Relaxed structures from a DFT study of these cases:
- the reaction O-H* + MoF6 → O-MoF5* + HF (with that O pulled off the surface) on amorphous HfO2 with 6.7 OH per nm²
- the reaction MoF6 → MoF5* + F* (with one of the surface's O pulled off it and onto the Mo in the product's settled form) on amorphous HfO2 with 6.7 OH per nm²
- MoF6 adsorbed on amorphous HfO2 with 6.7 OH per nm²

They can include metastable forms and reference structures, such as a clean host or a free molecule. Learned potentials proposed many of the starting structures, and made any amorphous part.

A slab (F6H14Hf28MoO63), relaxed in r2SCAN+rVV10 with the first 49 atoms held:
112
Lattice="11.0452 0 0 -0.3012 10.8186 0 0 0 32.5" pbc="T T F"
H 3.936 6.808 6
O 4.146 7.474 6.655
H 0.503 1.544 7.021
H 2.618 3.776 7.006
O 1.034 0.885 7.479
O 1.971 3.436 7.627
H 6.892 8.544 7.691
O 1.544 9.102 7.87
O 9.528 8.735 8.066
Hf 3.057 7.979 8.209
H 4.377 10.627 8.22
O 2.018 6.307 8.3
O 4.565 9.685 8.312
O 6.901 8.256 8.61
Hf -0.088 9.996 8.558
O 10.165 4.413 8.75
Hf 2.333 1.742 8.914
O 4.261 1.958 8.916
Hf 1.026 4.792 8.981
H 6.879 6.044 8.958
O 9.872 0.572 9.287
O 6.962 5.309 9.578
O 7.57 2.533 9.751
Hf 8.725 8.243 9.782
O 1.72 0.124 9.932
Hf 5.617 9.168 10.042
O 1.548 3.061 10.13
Hf 8.717 4.309 10.109
O 3.958 7.954 10.117
Hf 5.618 2.347 10.356
O 9.403 6.454 10.39
O 10.53 9.066 10.431
O 5.564 0.263 10.567
Hf 8.797 1.012 10.78
O 7.66 9.826 10.836
O 0.983 5.385 10.872
O 5.046 4.194 10.951
O 6.887 7.56 10.973
O 9.74 2.813 11.216
Hf 6.206 5.764 11.69
O 1.466 8.172 11.661
Hf 0.732 10.249 11.7
Hf -0.152 6.857 11.828
Hf 0.517 3.438 11.92
O 7.726 4.499 11.956
O 4.279 2.08 12.061
O 6.846 1.814 12.203
Hf 3.387 7.977 12.179
O 5.192 9.052 12.168
O 9.933 0.165 12.274
O 0.964 1.469 12.332
O 4.175 6.113 12.329
Hf 5.184 0.31 12.647
O 10.294 5.036 12.592
O 2.789 10.173 12.556
Hf 4.021 4.008 12.757
O 9.417 8.098 12.785
Hf 7.393 8.69 12.75
O 2.089 3.825 13.155
O 6.778 6.858 13.486
O 6.696 10.446 13.509
Hf 7.464 3.125 13.618
O 5.756 4.263 13.63
O 0.444 9.9 13.727
O 0.405 6.861 13.908
Hf 10.767 1.056 13.985
O 10.951 3.149 14.217
O 3.019 8.095 14.239
O 8.84 1.727 14.311
O 4.427 0.128 14.531
Hf 10.211 5.151 14.575
O 8.259 4.708 14.81
Hf 10.156 8.604 14.759
O 7.958 8.758 14.824
Hf 2.245 10.078 14.752
H 5.774 4.935 14.908
O 6.48 1.848 14.973
O 3.172 5.156 14.966
O 1.558 1.22 15.059
Hf 7.915 0.119 15.176
Hf 1.814 3.309 15.15
O 3.87 2.865 15.347
Hf 7.435 6.713 15.42
Hf 1.925 6.806 15.369
O 9.63 10.523 15.385
O 9.467 6.834 15.562
O 0.742 5.045 15.815
O 5.832 5.375 15.849
O 1.005 8.606 15.859
Hf 4.931 1.302 16.085
F 6.263 7.943 16.64
Hf 4.154 4.597 16.679
O 3.113 10.681 16.702
O 6.628 0.155 16.808
O 3.117 6.465 17.1
O 2.353 3.553 17.237
O 5.234 2.862 17.521
H 6.347 10.318 17.54
H 2.549 10.67 17.481
F 8.436 8.654 17.569
H 1.709 4.074 17.73
O 7.681 6.278 17.666
H 3.445 7.094 17.752
H 6.127 2.975 17.862
Mo 7.206 7.624 18.641
F 5.259 7.363 18.747
O 4.507 5.007 18.846
F 6.493 9.405 18.865
H 4.845 5.908 19.082
H 4.964 4.35 19.378
F 8.534 8.063 19.847
F 6.908 6.45 20.095

A slab (F6H14Hf28MoO63), relaxed in r2SCAN+rVV10 with the first 49 atoms held:
112
Lattice="11.0452 0 0 -0.3012 10.8186 0 0 0 32.5" pbc="T T F"
H 3.936 6.808 6
O 4.146 7.474 6.655
H 0.503 1.544 7.021
H 2.618 3.776 7.006
O 1.034 0.885 7.479
O 1.971 3.436 7.627
H 6.892 8.544 7.691
O 1.544 9.102 7.87
O 9.528 8.735 8.066
Hf 3.057 7.979 8.209
H 4.377 10.627 8.22
O 2.018 6.307 8.3
O 4.565 9.685 8.312
O 6.901 8.256 8.61
Hf -0.088 9.996 8.558
O 10.165 4.413 8.75
Hf 2.333 1.742 8.914
O 4.261 1.958 8.916
Hf 1.026 4.792 8.981
H 6.879 6.044 8.958
O 9.872 0.572 9.287
O 6.962 5.309 9.578
O 7.57 2.533 9.751
Hf 8.725 8.243 9.782
O 1.72 0.124 9.932
Hf 5.617 9.168 10.042
O 1.548 3.061 10.13
Hf 8.717 4.309 10.109
O 3.958 7.954 10.117
Hf 5.618 2.347 10.356
O 9.403 6.454 10.39
O 10.53 9.066 10.431
O 5.564 0.263 10.567
Hf 8.797 1.012 10.78
O 7.66 9.826 10.836
O 0.983 5.385 10.872
O 5.046 4.194 10.951
O 6.887 7.56 10.973
O 9.74 2.813 11.216
Hf 6.206 5.764 11.69
O 1.466 8.172 11.661
Hf 0.732 10.249 11.7
Hf -0.152 6.857 11.828
Hf 0.517 3.438 11.92
O 7.726 4.499 11.956
O 4.279 2.08 12.061
O 6.846 1.814 12.203
Hf 3.387 7.977 12.179
O 5.192 9.052 12.168
O 9.968 0.188 12.262
O 0.991 1.509 12.377
O 4.143 6.131 12.363
Hf 5.166 0.309 12.639
O 2.786 10.201 12.553
O 10.303 5.054 12.696
Hf 7.382 8.716 12.745
Hf 4.03 3.924 12.766
O 9.429 8.097 12.809
O 2.08 3.989 13.158
O 6.704 6.945 13.455
O 6.699 10.49 13.48
Hf 7.441 3.175 13.589
O 5.788 4.381 13.553
O 0.436 9.903 13.716
Hf 10.764 1.073 14.001
O 0.435 6.813 14.04
O 8.869 1.796 14.247
O 3.084 8.163 14.249
O 0.016 3.212 14.338
O 4.467 0.184 14.529
O 3.955 2.821 14.641
O 8.218 4.812 14.713
Hf 10.163 5.13 14.719
Hf 2.282 10.144 14.732
Hf 10.134 8.619 14.759
O 7.913 8.804 14.834
H 5.6 5.013 14.906
O 6.552 1.946 15.037
Hf 7.867 0.213 15.141
O 1.59 1.127 15.055
Hf 2.001 3.135 15.096
Hf 7.352 6.773 15.381
Hf 2.004 7.027 15.443
O 9.592 10.554 15.371
O 2.695 5.062 15.546
O 9.396 6.885 15.599
O 5.622 5.525 15.785
O 0.999 8.73 15.88
Hf 4.834 1.531 16.024
O 0.482 5.861 16.596
O 6.458 0.082 16.682
O 3.177 10.703 16.677
F 9.76 4.237 16.771
F 0.83 3.342 16.864
O 3.226 2.744 16.973
O 6.682 7.688 17.009
H 5.994 10.016 17.047
H 6.475 3.441 17.111
Hf 4.149 4.861 17.067
O 3.31 6.909 17.066
O 5.55 3.209 17.245
H 2.569 10.722 17.423
H 2.641 2.548 17.712
H 6.172 7.205 17.675
H 3.598 7.499 17.766
Mo 0.172 4.918 18.049
F 2.166 4.665 18.312
F 9.607 5.59 18.658
O 4.961 5.699 18.666
F -0.072 3.416 19.112
H 5.552 5.232 19.261
F 0.707 6.2 19.253

A slab (F6H14Hf28MoO63), relaxed in r2SCAN+rVV10 with the first 49 atoms held:
112
Lattice="11.0452 0 0 -0.3012 10.8186 0 0 0 32.5" pbc="T T F"
H 3.936 6.808 6
O 4.146 7.474 6.655
H 0.503 1.544 7.021
H 2.618 3.776 7.006
O 1.034 0.885 7.479
O 1.971 3.436 7.627
H 6.892 8.544 7.691
O 1.544 9.102 7.87
O 9.528 8.735 8.066
Hf 3.057 7.979 8.209
H 4.377 10.627 8.22
O 2.018 6.307 8.3
O 4.565 9.685 8.312
O 6.901 8.256 8.61
Hf -0.088 9.996 8.558
O 10.165 4.413 8.75
Hf 2.333 1.742 8.914
O 4.261 1.958 8.916
Hf 1.026 4.792 8.981
H 6.879 6.044 8.958
O 9.872 0.572 9.287
O 6.962 5.309 9.578
O 7.57 2.533 9.751
Hf 8.725 8.243 9.782
O 1.72 0.124 9.932
Hf 5.617 9.168 10.042
O 1.548 3.061 10.13
Hf 8.717 4.309 10.109
O 3.958 7.954 10.117
Hf 5.618 2.347 10.356
O 9.403 6.454 10.39
O 10.53 9.066 10.431
O 5.564 0.263 10.567
Hf 8.797 1.012 10.78
O 7.66 9.826 10.836
O 0.983 5.385 10.872
O 5.046 4.194 10.951
O 6.887 7.56 10.973
O 9.74 2.813 11.216
Hf 6.206 5.764 11.69
O 1.466 8.172 11.661
Hf 0.732 10.249 11.7
Hf -0.152 6.857 11.828
Hf 0.517 3.438 11.92
O 7.726 4.499 11.956
O 4.279 2.08 12.061
O 6.846 1.814 12.203
Hf 3.387 7.977 12.179
O 5.192 9.052 12.168
O 9.992 0.181 12.246
O 0.965 1.46 12.334
O 4.168 6.11 12.326
O 2.789 10.173 12.542
Hf 5.176 0.308 12.644
O 10.299 5.036 12.587
Hf 4.02 4.007 12.768
O 9.402 8.101 12.789
Hf 7.373 8.695 12.761
O 2.088 3.818 13.169
O 6.725 6.884 13.472
O 6.704 10.46 13.509
Hf 7.476 3.115 13.619
O 5.766 4.23 13.608
O 0.444 9.895 13.724
O 0.389 6.861 13.912
Hf 10.791 1.058 14.019
O -0.073 3.151 14.201
O 3.019 8.098 14.236
O 8.858 1.711 14.251
O 4.412 0.156 14.517
Hf 10.225 5.143 14.576
Hf 2.248 10.072 14.747
O 8.277 4.699 14.765
Hf 10.162 8.578 14.757
O 7.943 8.756 14.85
H 5.802 4.859 14.912
O 1.587 1.211 15.037
O 3.201 5.175 15
O 6.543 1.848 15.081
Hf 7.917 0.13 15.194
Hf 1.853 3.315 15.196
O 3.886 2.843 15.339
Hf 7.421 6.688 15.382
Hf 1.938 6.785 15.374
O 9.641 10.506 15.391
O 9.461 6.822 15.617
O 0.749 5.046 15.819
O 5.89 5.299 15.832
O 0.991 8.601 15.854
Hf 4.923 1.297 16.097
O 6.147 10.602 16.653
O 3.09 10.661 16.697
Hf 4.212 4.652 16.803
F 10.909 2.411 16.906
H 6.051 9.663 16.907
O 6.626 7.631 16.957
F 8.512 1.497 17.115
O 2.998 6.458 17.145
O 2.385 3.597 17.272
F 9.021 4.085 17.418
H 2.491 10.689 17.448
O 5.105 2.791 17.604
H 6.062 7.116 17.554
H 1.722 4.138 17.713
H 3.194 6.912 17.969
Mo 9.609 2.548 18.228
H 5.629 2.812 18.407
O 4.929 5.513 18.486
F 10.193 1.018 19.034
H 5.612 5.157 19.056
F 10.753 3.529 19.273
F 8.207 2.699 19.418

A slab (F6H14Hf28MoO63), relaxed in r2SCAN+rVV10 with the first 49 atoms held:
112
Lattice="11.0452 0 0 -0.3012 10.8186 0 0 0 32.5" pbc="T T F"
H 3.936 6.808 6
O 4.146 7.474 6.655
H 0.503 1.544 7.021
H 2.618 3.776 7.006
O 1.034 0.885 7.479
O 1.971 3.436 7.627
H 6.892 8.544 7.691
O 1.544 9.102 7.87
O 9.528 8.735 8.066
Hf 3.057 7.979 8.209
H 4.377 10.627 8.22
O 2.018 6.307 8.3
O 4.565 9.685 8.312
O 6.901 8.256 8.61
Hf -0.088 9.996 8.558
O 10.165 4.413 8.75
Hf 2.333 1.742 8.914
O 4.261 1.958 8.916
Hf 1.026 4.792 8.981
H 6.879 6.044 8.958
O 9.872 0.572 9.287
O 6.962 5.309 9.578
O 7.57 2.533 9.751
Hf 8.725 8.243 9.782
O 1.72 0.124 9.932
Hf 5.617 9.168 10.042
O 1.548 3.061 10.13
Hf 8.717 4.309 10.109
O 3.958 7.954 10.117
Hf 5.618 2.347 10.356
O 9.403 6.454 10.39
O 10.53 9.066 10.431
O 5.564 0.263 10.567
Hf 8.797 1.012 10.78
O 7.66 9.826 10.836
O 0.983 5.385 10.872
O 5.046 4.194 10.951
O 6.887 7.56 10.973
O 9.74 2.813 11.216
Hf 6.206 5.764 11.69
O 1.466 8.172 11.661
Hf 0.732 10.249 11.7
Hf -0.152 6.857 11.828
Hf 0.517 3.438 11.92
O 7.726 4.499 11.956
O 4.279 2.08 12.061
O 6.846 1.814 12.203
Hf 3.387 7.977 12.179
O 5.192 9.052 12.168
O 9.979 0.179 12.242
O 1.006 1.499 12.347
O 4.185 6.13 12.353
O 10.275 5.049 12.58
O 2.804 10.197 12.563
Hf 5.176 0.294 12.666
Hf 7.383 8.706 12.748
Hf 4.023 3.955 12.802
O 9.414 8.118 12.785
O 2.057 4.047 13.155
O 6.798 6.866 13.439
O 6.708 10.444 13.541
Hf 7.43 3.126 13.607
O 5.776 4.314 13.637
O 0.451 9.924 13.72
O 0.389 6.871 13.898
Hf 10.77 1.082 13.972
O -0.081 3.17 14.173
O 8.835 1.758 14.267
O 2.985 8.131 14.253
O 4.473 0.08 14.582
Hf 10.24 5.14 14.559
Hf 10.156 8.613 14.729
O 3.808 2.853 14.816
O 8.269 4.737 14.804
Hf 2.244 10.098 14.756
H 5.658 5.143 14.888
O 7.947 8.688 14.869
O 1.512 1.275 15.074
O 6.461 1.784 15.054
Hf 1.843 3.352 15.102
O 3.21 5.335 15.137
Hf 7.939 0.174 15.227
Hf 7.53 6.65 15.318
O 9.62 10.519 15.329
Hf 1.854 6.851 15.367
O 9.542 6.83 15.607
O 0.744 5.03 15.808
O 5.765 5.65 15.773
O 0.96 8.661 15.857
Hf 4.729 1.538 15.985
O 3.279 0.019 16.658
Hf 4.153 5.05 16.89
O 6.829 9.886 16.949
F 8.125 1.218 17.102
O 5.143 3.267 17.233
O 2.549 3.567 17.151
O 2.73 6.625 17.291
H 2.65 0.149 17.374
O 7.24 6.98 17.421
F 5.695 0.845 17.724
H 1.809 3.879 17.684
H 5.871 3.155 17.853
H 6.425 6.57 17.876
H 2.702 7.261 18.008
H 7.554 7.704 17.998
O 5.138 5.928 18.442
Mo 7.073 10.654 18.504
F 8.89 10.737 18.821
H 4.85 6.499 19.156
F 7.538 8.904 19.176
F 7.342 1.449 19.447
F 5.659 10.189 19.597

A slab (F6H14Hf28MoO63), relaxed in r2SCAN+rVV10 with the first 49 atoms held:
112
Lattice="11.0452 0 0 -0.3012 10.8186 0 0 0 32.5" pbc="T T F"
H 3.936 6.808 6
O 4.146 7.474 6.655
H 0.503 1.544 7.021
H 2.618 3.776 7.006
O 1.034 0.885 7.479
O 1.971 3.436 7.627
H 6.892 8.544 7.691
O 1.544 9.102 7.87
O 9.528 8.735 8.066
Hf 3.057 7.979 8.209
H 4.377 10.627 8.22
O 2.018 6.307 8.3
O 4.565 9.685 8.312
O 6.901 8.256 8.61
Hf -0.088 9.996 8.558
O 10.165 4.413 8.75
Hf 2.333 1.742 8.914
O 4.261 1.958 8.916
Hf 1.026 4.792 8.981
H 6.879 6.044 8.958
O 9.872 0.572 9.287
O 6.962 5.309 9.578
O 7.57 2.533 9.751
Hf 8.725 8.243 9.782
O 1.72 0.124 9.932
Hf 5.617 9.168 10.042
O 1.548 3.061 10.13
Hf 8.717 4.309 10.109
O 3.958 7.954 10.117
Hf 5.618 2.347 10.356
O 9.403 6.454 10.39
O 10.53 9.066 10.431
O 5.564 0.263 10.567
Hf 8.797 1.012 10.78
O 7.66 9.826 10.836
O 0.983 5.385 10.872
O 5.046 4.194 10.951
O 6.887 7.56 10.973
O 9.74 2.813 11.216
Hf 6.206 5.764 11.69
O 1.466 8.172 11.661
Hf 0.732 10.249 11.7
Hf -0.152 6.857 11.828
Hf 0.517 3.438 11.92
O 7.726 4.499 11.956
O 4.279 2.08 12.061
O 6.846 1.814 12.203
Hf 3.387 7.977 12.179
O 5.192 9.052 12.168
O 9.994 0.18 12.245
O 0.964 1.462 12.336
O 4.167 6.109 12.324
O 2.79 10.174 12.543
Hf 5.176 0.308 12.644
O 10.303 5.034 12.591
Hf 4.019 4.009 12.766
O 9.403 8.101 12.789
Hf 7.373 8.695 12.76
O 2.087 3.814 13.17
O 6.724 6.885 13.471
O 6.705 10.46 13.508
Hf 7.476 3.116 13.618
O 5.764 4.229 13.607
O 0.445 9.895 13.725
O 0.39 6.861 13.914
Hf 10.793 1.058 14.021
O 8.859 1.711 14.246
O -0.073 3.149 14.22
O 3.022 8.098 14.235
O 4.415 0.155 14.519
Hf 10.226 5.143 14.581
Hf 2.25 10.073 14.749
O 8.275 4.704 14.757
Hf 10.163 8.578 14.757
O 7.945 8.757 14.848
H 5.803 4.86 14.91
O 1.59 1.211 15.039
O 3.203 5.171 14.999
O 6.543 1.847 15.078
Hf 7.919 0.131 15.191
Hf 1.857 3.317 15.199
O 3.888 2.841 15.348
Hf 7.421 6.69 15.38
Hf 1.942 6.785 15.374
O 9.642 10.507 15.392
O 9.462 6.824 15.619
O 0.753 5.047 15.824
O 5.892 5.299 15.831
O 0.994 8.6 15.854
Hf 4.927 1.296 16.1
O 6.155 10.604 16.656
O 3.094 10.661 16.699
Hf 4.217 4.649 16.804
H 6.059 9.664 16.908
F 10.932 2.359 16.983
O 6.626 7.632 16.955
F 8.504 1.537 17.096
O 3.006 6.459 17.142
O 2.39 3.598 17.276
F 9.115 4.129 17.339
H 2.496 10.69 17.451
O 5.122 2.793 17.604
H 6.065 7.116 17.555
H 1.729 4.141 17.719
H 3.198 6.909 17.968
Mo 9.575 2.591 18.228
H 5.698 2.826 18.371
O 4.932 5.511 18.487
F 10.039 1.078 19.136
H 5.591 5.145 19.078
F 8.101 2.858 19.31
F 10.699 3.552 19.314

A slab (F6H14Hf28MoO63), relaxed in r2SCAN+rVV10 with the first 49 atoms held:
112
Lattice="11.0452 0 0 -0.3012 10.8186 0 0 0 32.5" pbc="T T F"
H 3.936 6.808 6
O 4.146 7.474 6.655
H 0.503 1.544 7.021
H 2.618 3.776 7.006
O 1.034 0.885 7.479
O 1.971 3.436 7.627
H 6.892 8.544 7.691
O 1.544 9.102 7.87
O 9.528 8.735 8.066
Hf 3.057 7.979 8.209
H 4.377 10.627 8.22
O 2.018 6.307 8.3
O 4.565 9.685 8.312
O 6.901 8.256 8.61
Hf -0.088 9.996 8.558
O 10.165 4.413 8.75
Hf 2.333 1.742 8.914
O 4.261 1.958 8.916
Hf 1.026 4.792 8.981
H 6.879 6.044 8.958
O 9.872 0.572 9.287
O 6.962 5.309 9.578
O 7.57 2.533 9.751
Hf 8.725 8.243 9.782
O 1.72 0.124 9.932
Hf 5.617 9.168 10.042
O 1.548 3.061 10.13
Hf 8.717 4.309 10.109
O 3.958 7.954 10.117
Hf 5.618 2.347 10.356
O 9.403 6.454 10.39
O 10.53 9.066 10.431
O 5.564 0.263 10.567
Hf 8.797 1.012 10.78
O 7.66 9.826 10.836
O 0.983 5.385 10.872
O 5.046 4.194 10.951
O 6.887 7.56 10.973
O 9.74 2.813 11.216
Hf 6.206 5.764 11.69
O 1.466 8.172 11.661
Hf 0.732 10.249 11.7
Hf -0.152 6.857 11.828
Hf 0.517 3.438 11.92
O 7.726 4.499 11.956
O 4.279 2.08 12.061
O 6.846 1.814 12.203
Hf 3.387 7.977 12.179
O 5.192 9.052 12.168
O 9.968 0.19 12.262
O 0.992 1.511 12.381
O 4.145 6.131 12.365
Hf 5.169 0.311 12.64
O 2.783 10.201 12.551
O 10.3 5.05 12.692
Hf 7.382 8.715 12.743
Hf 4.029 3.922 12.771
O 9.427 8.098 12.808
O 2.079 3.996 13.166
O 6.706 6.943 13.458
O 6.704 10.489 13.473
Hf 7.438 3.175 13.589
O 5.785 4.379 13.566
O 0.434 9.902 13.714
Hf 10.763 1.074 14.003
O 0.436 6.809 14.027
O 3.081 8.16 14.246
O 8.869 1.8 14.251
O 0.016 3.212 14.343
O 4.466 0.172 14.527
O 3.943 2.811 14.639
O 8.217 4.817 14.71
Hf 10.164 5.129 14.714
Hf 2.28 10.141 14.728
Hf 10.135 8.62 14.758
O 7.908 8.804 14.835
H 5.62 5.006 14.948
O 6.543 1.929 15.015
Hf 7.866 0.213 15.137
O 1.585 1.121 15.064
Hf 1.997 3.131 15.106
Hf 7.358 6.773 15.379
Hf 2.003 7.019 15.437
O 9.591 10.552 15.369
O 2.681 5.049 15.583
O 9.398 6.886 15.594
O 5.647 5.53 15.818
O 0.997 8.721 15.874
Hf 4.831 1.526 16.022
O 0.476 5.873 16.592
O 6.465 0.085 16.684
O 3.181 10.685 16.677
F 9.757 4.241 16.763
F 0.825 3.346 16.877
O 3.223 2.736 16.982
O 3.374 6.949 17.013
O 6.694 7.712 17.018
H 6.481 3.436 17.096
Hf 4.153 4.853 17.084
H 6.017 10.023 17.062
O 5.553 3.198 17.192
H 3.873 7.669 17.404
H 2.57 10.708 17.42
H 2.646 2.535 17.727
H 6.34 7.197 17.753
Mo 0.157 4.932 18.046
F 2.151 4.701 18.308
F 9.59 5.617 18.63
O 4.86 5.475 18.789
F -0.089 3.44 19.121
F 0.681 6.207 19.266
H 4.426 6 19.463

A slab (H14Hf28O63), relaxed in r2SCAN+rVV10 with the first 49 atoms held:
105
Lattice="11.0452 0 0 -0.3012 10.8186 0 0 0 32.5" pbc="T T F"
H 3.936 6.808 6
O 4.146 7.474 6.655
H 0.503 1.544 7.021
H 2.618 3.776 7.006
O 1.034 0.885 7.479
O 1.971 3.436 7.627
H 6.892 8.544 7.691
O 1.544 9.102 7.87
O 9.528 8.735 8.066
Hf 3.057 7.979 8.209
H 4.377 10.627 8.22
O 2.018 6.307 8.3
O 4.565 9.685 8.312
O 6.901 8.256 8.61
Hf -0.088 9.996 8.558
O 10.165 4.413 8.75
Hf 2.333 1.742 8.914
O 4.261 1.958 8.916
Hf 1.026 4.792 8.981
H 6.879 6.044 8.958
O 9.872 0.572 9.287
O 6.962 5.309 9.578
O 7.57 2.533 9.751
Hf 8.725 8.243 9.782
O 1.72 0.124 9.932
Hf 5.617 9.168 10.042
O 1.548 3.061 10.13
Hf 8.717 4.309 10.109
O 3.958 7.954 10.117
Hf 5.618 2.347 10.356
O 9.403 6.454 10.39
O 10.53 9.066 10.431
O 5.564 0.263 10.567
Hf 8.797 1.012 10.78
O 7.66 9.826 10.836
O 0.983 5.385 10.872
O 5.046 4.194 10.951
O 6.887 7.56 10.973
O 9.74 2.813 11.216
Hf 6.206 5.764 11.69
O 1.466 8.172 11.661
Hf 0.732 10.249 11.7
Hf -0.152 6.857 11.828
Hf 0.517 3.438 11.92
O 7.726 4.499 11.956
O 4.279 2.08 12.061
O 6.846 1.814 12.203
Hf 3.387 7.977 12.179
O 5.192 9.052 12.168
O 9.92 0.171 12.283
O 0.96 1.468 12.342
O 4.171 6.118 12.326
O 10.293 5.038 12.583
O 2.784 10.181 12.552
Hf 5.165 0.312 12.658
Hf 7.388 8.715 12.747
Hf 4.031 3.999 12.778
O 9.403 8.099 12.819
O 2.092 3.867 13.165
O 6.776 6.87 13.444
O 6.684 10.447 13.512
Hf 7.478 3.108 13.599
O 5.79 4.302 13.587
O 0.434 9.9 13.731
O 0.406 6.849 13.907
Hf 10.752 1.057 14
O -0.071 3.151 14.204
O 3.02 8.116 14.248
O 8.853 1.756 14.349
O 4.413 0.143 14.539
Hf 10.263 5.133 14.567
O 8.293 4.729 14.779
H 5.79 4.935 14.825
Hf 10.156 8.607 14.774
Hf 2.245 10.095 14.758
O 6.467 1.9 14.931
O 7.885 8.707 14.899
O 3.235 5.231 14.986
O 1.542 1.217 15.081
Hf 7.849 0.145 15.209
Hf 1.889 3.284 15.161
O 3.9 2.88 15.294
Hf 7.479 6.633 15.295
Hf 1.926 6.801 15.357
O 9.597 10.494 15.401
O 9.492 6.819 15.621
O 0.777 5.029 15.809
O 5.878 5.389 15.767
O 0.983 8.605 15.862
Hf 5.015 1.249 16.137
O 6.555 0.039 16.704
Hf 4.208 4.672 16.712
O 3.075 10.691 16.71
O 2.925 6.421 17.187
O 6.731 7.427 17.188
O 2.386 3.624 17.252
H 6.506 8.365 17.284
H 2.445 10.795 17.428
O 5.1 2.864 17.552
H 1.709 4.226 17.583
H 6.095 6.804 17.717
H 3.17 7.02 17.893
H 5.775 3.004 18.221
O 5.262 5.641 18.274
H 4.965 5.723 19.182

A slab (F6H14Hf28MoO63), relaxed in r2SCAN+rVV10 with the first 49 atoms held:
112
Lattice="11.0452 0 0 -0.3012 10.8186 0 0 0 32.5" pbc="T T F"
H 3.936 6.808 6
O 4.146 7.474 6.655
H 0.503 1.544 7.021
H 2.618 3.776 7.006
O 1.034 0.885 7.479
O 1.971 3.436 7.627
H 6.892 8.544 7.691
O 1.544 9.102 7.87
O 9.528 8.735 8.066
Hf 3.057 7.979 8.209
H 4.377 10.627 8.22
O 2.018 6.307 8.3
O 4.565 9.685 8.312
O 6.901 8.256 8.61
Hf -0.088 9.996 8.558
O 10.165 4.413 8.75
Hf 2.333 1.742 8.914
O 4.261 1.958 8.916
Hf 1.026 4.792 8.981
H 6.879 6.044 8.958
O 9.872 0.572 9.287
O 6.962 5.309 9.578
O 7.57 2.533 9.751
Hf 8.725 8.243 9.782
O 1.72 0.124 9.932
Hf 5.617 9.168 10.042
O 1.548 3.061 10.13
Hf 8.717 4.309 10.109
O 3.958 7.954 10.117
Hf 5.618 2.347 10.356
O 9.403 6.454 10.39
O 10.53 9.066 10.431
O 5.564 0.263 10.567
Hf 8.797 1.012 10.78
O 7.66 9.826 10.836
O 0.983 5.385 10.872
O 5.046 4.194 10.951
O 6.887 7.56 10.973
O 9.74 2.813 11.216
Hf 6.206 5.764 11.69
O 1.466 8.172 11.661
Hf 0.732 10.249 11.7
Hf -0.152 6.857 11.828
Hf 0.517 3.438 11.92
O 7.726 4.499 11.956
O 4.279 2.08 12.061
O 6.846 1.814 12.203
Hf 3.387 7.977 12.179
O 5.192 9.052 12.168
O 9.978 0.166 12.242
O 0.995 1.489 12.338
O 4.178 6.122 12.337
Hf 5.174 0.3 12.643
O 10.318 5.044 12.632
O 2.794 10.189 12.555
Hf 4.032 3.969 12.803
O 9.398 8.105 12.824
Hf 7.385 8.727 12.756
O 2.074 3.974 13.162
O 6.747 6.906 13.449
O 6.717 10.476 13.529
Hf 7.486 3.143 13.574
O 5.797 4.309 13.594
O 0.453 9.897 13.726
O 0.391 6.871 13.939
Hf 10.788 1.056 13.977
O 8.859 1.742 14.228
O -0.055 3.143 14.219
O 3.024 8.119 14.242
O 4.47 0.094 14.537
O 8.248 4.812 14.64
Hf 10.252 5.122 14.637
Hf 10.168 8.594 14.768
Hf 2.258 10.1 14.755
O 3.884 2.829 14.92
H 5.805 4.926 14.859
O 7.897 8.732 14.919
O 1.574 1.22 15.038
O 6.534 1.904 15.037
Hf 1.87 3.313 15.119
O 3.286 5.268 15.07
Hf 7.913 0.214 15.211
Hf 7.479 6.657 15.289
O 9.614 10.51 15.347
Hf 1.932 6.821 15.371
O 9.489 6.827 15.648
O 0.847 5.038 15.804
O 5.909 5.387 15.792
O 1.003 8.633 15.866
Hf 4.844 1.464 15.978
F 6.089 10.7 16.607
O 3.371 0.021 16.7
F 9.549 3.969 16.663
Hf 4.237 4.844 16.814
F 8.51 1.428 17.036
O 2.603 3.47 17.154
O 2.955 6.533 17.217
O 6.696 7.468 17.167
H 6.526 8.408 17.299
H 2.704 0.213 17.368
O 5.211 3.01 17.413
O 10.981 2.06 17.55
H 6.135 3.125 17.716
H 6.048 6.885 17.73
H 1.903 3.752 17.754
H 3.035 7.043 18.026
Mo 9.533 2.713 18.105
F 7.718 3.467 18.326
O 5.174 5.828 18.381
H 5.8 5.302 18.893
F 10.208 4.016 19.212
F 9.226 1.62 19.549
